Relaxed crystal structures

Mn5Si3C (P63/mcm), relaxed in LDA:
{"group": "P6_3/mcm", "cell": {"a": 6.621, "c": 4.722}, "sites": [["Mn", "4d", "1/3", "2/3", 0], ["Mn", "6g", 0.228, 0, 0.25], ["Si", "6g", 0.5921, 0, 0.25], ["C", "2b", 0, 0, 0]]}
